Relaxed surfaces of Ac2CuO4 (I4/mmm)

Miller indices refer to the conventional cell with roughly a = 4.1 Å, c = 13.2 Å. A slab's termination, or an adsorbate's site, needn't be the most stable one. Unless it was free, the lattice is the bulk crystal's, which may come from another functional.

A (103) slab (16 Ac, 8 Cu and 32 O atoms), relaxed in r2SCAN:
56
Lattice="8.1704 0 0 2.0426 9.0163 0 0 0 27.7868" pbc="T T F"
O 8.183 1.491 8.594
O 2.025 5.357 8.621
O 6.151 5.368 8.63
Ac 1.936 2.948 9.21
Ac 6.24 2.894 9.223
O 5.755 0.102 9.516
Ac 4.091 6.178 9.515
Ac 8.172 6.321 9.505
O 4.202 8.938 9.518
Cu 0.223 0.004 9.565
Cu 6.034 8.836 9.687
O 4.091 3.807 10.055
O 8.18 4.002 10.174
O 2.01 7.62 10.935
O 6.126 7.515 11.079
O 2.024 2.468 11.572
O 6.161 2.5 11.594
Ac 6.141 0.068 12.199
Ac 2.03 0.053 12.254
O 4.082 6.188 12.324
Cu 2.044 6.233 12.375
Cu 6.119 6.186 12.435
O 8.164 6.234 12.38
Ac 4.086 3.45 12.518
Ac 8.18 3.463 12.593
O 4.081 1.082 13.128
O 8.177 1.068 13.164
O 6.113 4.826 13.925
O 2.058 4.877 13.862
O 8.164 8.635 14.623
O 4.089 8.622 14.658
Ac 8.161 6.24 15.194
Ac 4.085 6.253 15.269
Cu 2.051 3.517 15.352
Cu 6.127 3.47 15.412
O 8.177 3.469 15.407
Ac 4.098 0.634 15.533
O 4.088 3.515 15.463
Ac 8.157 0.618 15.588
O 2.01 7.203 16.193
O 6.147 7.235 16.215
O 2.045 2.188 16.708
O 6.16 2.083 16.852
O 8.161 5.701 17.613
O 4.079 5.897 17.732
Cu 2.136 0.867 18.1
Cu 5.905 0.683 18.221
O 0.373 0.585 18.271
O 3.968 0.765 18.269
Ac 8.169 3.382 18.282
Ac 4.08 3.525 18.272
Ac 1.93 6.81 18.564
Ac 6.235 6.755 18.577
O 2.02 4.335 19.157
O 6.145 4.346 19.166
O 8.158 8.212 19.192

A (101) slab (12 Ac, 6 Cu and 24 O atoms), relaxed in r2SCAN with the first 14 atoms held:
42
Lattice="7.2172 0 0 2.3124 7.8364 0 0 0 26.5341" pbc="T T F"
O 2.452 1.406 11.803
O 3.609 5.324 11.803
Ac 4.275 2.998 12.204
Ac 5.432 6.916 12.204
O 5.483 0.512 12.779
O 6.639 4.43 12.779
Ac 0.629 1.944 13.354
Ac 1.786 5.862 13.354
O 2.452 3.536 13.755
O 3.609 7.454 13.755
Cu 4.905 0.682 14.731
O 5.483 2.641 14.731
Cu 6.061 4.601 14.731
O 6.639 6.56 14.731
O 3.775 1.016 7.907
O 4.931 4.934 7.907
Ac 5.475 2.644 8.41
Ac 6.631 6.562 8.41
O 6.689 0.156 9.115
O 7.845 4.074 9.115
Ac 1.85 1.584 9.439
Ac 3.006 5.502 9.439
O 3.682 3.173 9.819
O 4.839 7.091 9.819
O 6.592 2.314 10.812
O 7.749 6.232 10.812
Cu 6.069 0.339 10.894
Cu 7.225 4.257 10.894
O 1.217 1.77 15.721
O 2.373 5.689 15.721
Ac 2.998 3.375 16.201
Ac 4.154 7.293 16.201
O 4.264 0.871 16.512
O 5.42 4.789 16.512
Ac 6.632 2.302 17.274
Ac 7.788 6.22 17.274
O 7.149 0.02 17.693
O 8.305 3.938 17.693
Cu 3.817 1.003 18.377
Cu 4.973 4.922 18.377
O 4.41 2.957 18.475
O 5.567 6.875 18.475

A (105) slab (20 Ac, 10 Cu and 40 O atoms), relaxed in r2SCAN with the first 26 atoms held:
70
Lattice="8.1704 0 0 -2.0426 12.1676 0 0 0 26.9029" pbc="T T F"
O 0 0.083 11.786
O 4.085 0.083 11.786
Ac 0 2.536 11.816
Ac 4.085 2.536 11.816
O 0 5.31 12.341
Cu 2.043 5.31 12.341
O 4.085 5.31 12.341
Cu 6.128 5.31 12.341
Ac 0 8.083 12.866
Ac 4.085 8.083 12.866
O 0 10.536 12.896
O 4.085 10.536 12.896
O 2.043 3.595 13.451
O 6.128 3.595 13.451
O 2.043 8.822 14.007
O 6.128 8.822 14.007
Ac 2.043 11.275 14.037
Ac 6.128 11.275 14.037
O 0 1.881 14.562
Cu 2.043 1.881 14.562
O 4.085 1.881 14.562
Cu 6.128 1.881 14.562
Ac 0 4.654 15.087
Ac 4.085 4.654 15.087
O 0 7.107 15.117
O 4.085 7.107 15.117
O 4.084 1.367 7.675
Cu 2.038 11.862 8.185
Ac 2.146 2.99 8.477
Ac 6.023 2.987 8.478
O 2.064 5.389 8.475
O 6.105 5.384 8.472
O 2.037 10.443 9.273
O 0 3.569 9.471
O 4.084 3.699 9.624
Ac -0.003 6.048 9.583
Ac 4.086 6.15 9.594
O 6.137 10.333 9.573
Cu 2.026 8.72 10.145
Cu 6.14 8.68 10.244
O -0.027 8.627 10.263
O 4.114 8.669 10.283
O 2.042 1.863 10.553
O 6.128 1.865 10.555
Ac -0.036 11.417 10.652
Ac 4.123 11.41 10.65
O 2.042 7.011 11.208
O 6.127 6.958 11.224
O 2.044 0.18 15.694
O 6.128 0.232 15.678
O 2.043 5.327 16.35
O 6.127 5.325 16.348
Ac 2.078 7.941 16.251
Ac 6.09 7.948 16.253
O 2.07 10.731 16.64
O 6.099 10.688 16.62
Cu 4.073 10.677 16.659
Cu 0.017 10.637 16.758
Ac -0.001 1.04 17.309
Ac 4.088 1.142 17.32
O 0.001 3.491 17.279
O 4.076 9.025 17.33
O 4.085 3.62 17.432
O 0.006 8.914 17.63
O 2.022 1.801 18.427
O 6.151 1.805 18.431
Ac 1.939 4.2 18.425
Ac 6.232 4.202 18.425
Cu 0.005 7.494 18.718
O 0.001 5.823 19.228

A (316) slab (20 Ac, 10 Cu and 40 O atoms, net moment 2 μB), relaxed in r2SCAN with the first 23 atoms held:
70
Lattice="9.2448 0 0 2.0238 10.712 0 0 0 26.946" pbc="T T F"
O 4.964 2.567 11.801
O 10.599 7.924 11.801
Ac 2.217 3.052 12.229
O 9.135 3.821 12.358
Cu 2.708 6.499 12.358
O 5.525 9.177 12.358
Ac 3.199 9.946 12.488
O 4.062 5.075 12.916
O 9.696 10.431 12.916
Ac 4.924 0.204 13.343
O 2.599 0.973 13.473
Cu 5.416 3.651 13.473
O 8.233 6.329 13.473
Ac 5.907 7.098 13.603
O 6.77 2.226 14.03
O 3.159 7.582 14.03
Ac 9.656 8.067 14.458
Cu 8.124 0.802 14.588
O 1.696 3.48 14.588
O 7.33 8.836 14.588
Ac 8.615 4.249 14.717
O 5.867 4.734 15.145
O 2.257 10.09 15.145
O 10.969 9.686 7.843
Ac 8.807 10.499 8.263
O 10.161 5.488 8.689
O 4.041 0.363 8.824
Ac 1.228 0.765 8.875
O 8.114 1.39 9.01
O 4.494 6.928 8.998
Ac 2.201 7.687 9.095
Cu 2.063 4.326 9.325
O 3.074 2.76 9.665
O 8.788 8.512 9.786
Ac 5.92 8.682 9.991
O 3.609 9.465 10.1
Cu 4.472 1.492 10.205
O 7.177 4.17 10.188
Ac 5 4.936 10.252
O 5.803 0.212 10.691
O 2.306 5.443 10.878
Ac 8.697 5.841 11.002
O 0.806 1.286 11.158
O 6.354 6.657 11.24
Ac 7.684 2.127 11.306
Cu 9.281 9.375 11.356
Ac 3.146 5.204 15.647
O 4.458 0.65 15.681
Cu 3.58 8.656 15.663
Ac 2.147 1.489 15.78
O 10.024 6.011 15.798
O 8.568 1.792 16.153
O 4.858 7.256 16.265
Ac 5.82 2.383 16.687
O 3.632 3.127 16.729
Cu 6.344 5.801 16.767
O 9.17 8.507 16.855
Ac 6.846 9.289 16.946
O 7.806 4.363 17.307
O 4.219 9.617 17.45
Cu 8.865 2.869 17.748
Ac 10.413 10.263 17.861
O 6.206 0.359 17.992
O 2.683 5.839 17.976
Ac 9.542 6.469 18.072
O 6.761 6.941 18.154
Cu 1.812 0.412 18.464
O 0.644 1.757 18.748
Ac 4.006 7.43 18.757
O 1.827 8.291 19.068

A (116) slab (12 Ac, 6 Cu and 24 O atoms), relaxed in r2SCAN:
42
Lattice="5.7774 0 0 0 10.9016 0 0 0 26.3152" pbc="T T F"
O 2.087 1.055 8.449
Ac 2.765 9.515 8.594
O 1.419 7.544 8.816
O 4.173 7.562 8.849
Cu 2.851 2.506 9.104
Ac 2.816 5.742 9.156
O 4.346 3.479 9.769
O 1.407 3.538 9.879
Ac 0.088 1.144 10.248
O 4.305 10.076 10.334
O 1.424 9.915 10.523
Cu 5.736 4.615 10.584
Ac 5.695 7.994 10.657
O 1.396 5.774 11.417
O 4.212 5.756 11.419
Ac 2.914 3.419 12.149
O 1.467 1.41 12.204
O 4.368 1.419 12.232
Cu 2.851 6.92 12.323
Ac 2.916 10.341 12.404
O 4.32 8.06 13.108
O 1.431 8.014 13.207
Ac 0.027 5.733 13.91
Cu 5.739 9.154 13.992
O 1.479 3.753 14.083
O 4.355 3.762 14.11
Ac 0.025 1.753 14.166
O 1.323 10.317 14.896
O 4.285 10.3 14.898
Cu 2.847 0.557 15.731
Ac 2.807 8.08 15.658
O 4.312 6.159 15.792
O 1.416 5.997 15.98
Ac 2.977 4.028 16.067
O 4.295 1.634 16.436
O 1.457 1.693 16.546
Cu 5.74 2.666 17.211
Ac 5.705 10.332 17.159
O 1.284 8.512 17.465
O 4.308 8.529 17.499
Ac 5.654 6.559 17.721
O 4.976 4.117 17.866

A (316) slab (20 Ac, 10 Cu and 40 O atoms, net moment 1.8 μB), relaxed in r2SCAN with the first 28 atoms held:
70
Lattice="9.2448 0 0 2.0238 10.712 0 0 0 27.5033" pbc="T T F"
O 4.964 2.567 11.801
O 10.599 7.924 11.801
Ac 2.217 3.052 12.229
O 9.135 3.821 12.358
Cu 2.708 6.499 12.358
O 5.525 9.177 12.358
Ac 3.199 9.946 12.488
O 4.062 5.075 12.916
O 9.696 10.431 12.916
Ac 4.924 0.204 13.343
O 2.599 0.973 13.473
Cu 5.416 3.651 13.473
O 8.233 6.329 13.473
Ac 5.907 7.098 13.603
O 6.77 2.226 14.03
O 3.159 7.582 14.03
Ac 9.656 8.067 14.458
Cu 8.124 0.802 14.588
O 1.696 3.48 14.588
O 7.33 8.836 14.588
Ac 8.615 4.249 14.717
O 5.867 4.734 15.145
O 2.257 10.09 15.145
Ac 3.119 5.219 15.573
O 4.404 0.632 15.702
O 10.038 5.988 15.702
Cu 3.61 8.666 15.702
Ac 2.078 1.401 15.832
O 11.022 9.64 7.817
Ac 8.827 10.464 8.252
O 4.165 0.147 8.725
Ac 1.269 0.756 8.836
O 8.153 1.386 8.97
O 4.529 6.893 9.013
Ac 2.286 7.752 9.157
O 3.113 2.547 9.431
Cu 2.386 4.179 9.583
O 8.833 8.418 9.738
Ac 5.971 8.676 9.996
Cu 4.527 1.373 10.121
O 7.296 4.212 10.107
O 3.622 9.44 10.09
Ac 5.125 4.91 10.257
O 5.937 0.1 10.709
O 2.065 5.602 10.681
O 0.83 1.292 11.132
Ac 8.716 5.896 11.14
Ac 7.71 2.109 11.277
O 6.376 6.628 11.264
Cu 9.273 9.381 11.324
O 8.573 1.8 16.118
O 4.868 7.319 16.244
Cu 6.213 5.923 16.644
Ac 5.821 2.387 16.69
O 3.625 3.131 16.708
O 9.193 8.483 16.864
Ac 6.872 9.334 17.063
O 3.981 9.663 17.243
O 8.14 4.182 17.423
Cu 9.105 2.708 17.736
O 6.31 0.401 17.928
O 2.716 5.866 17.92
Ac 10.519 10.214 17.853
Ac 9.585 6.428 18.047
O 6.778 6.863 18.059
O 0.981 1.442 18.486
Cu 2.207 0.125 18.804
Ac 4.065 7.501 18.806
O 1.847 8.261 19.088
O 5.353 9.641 19.414
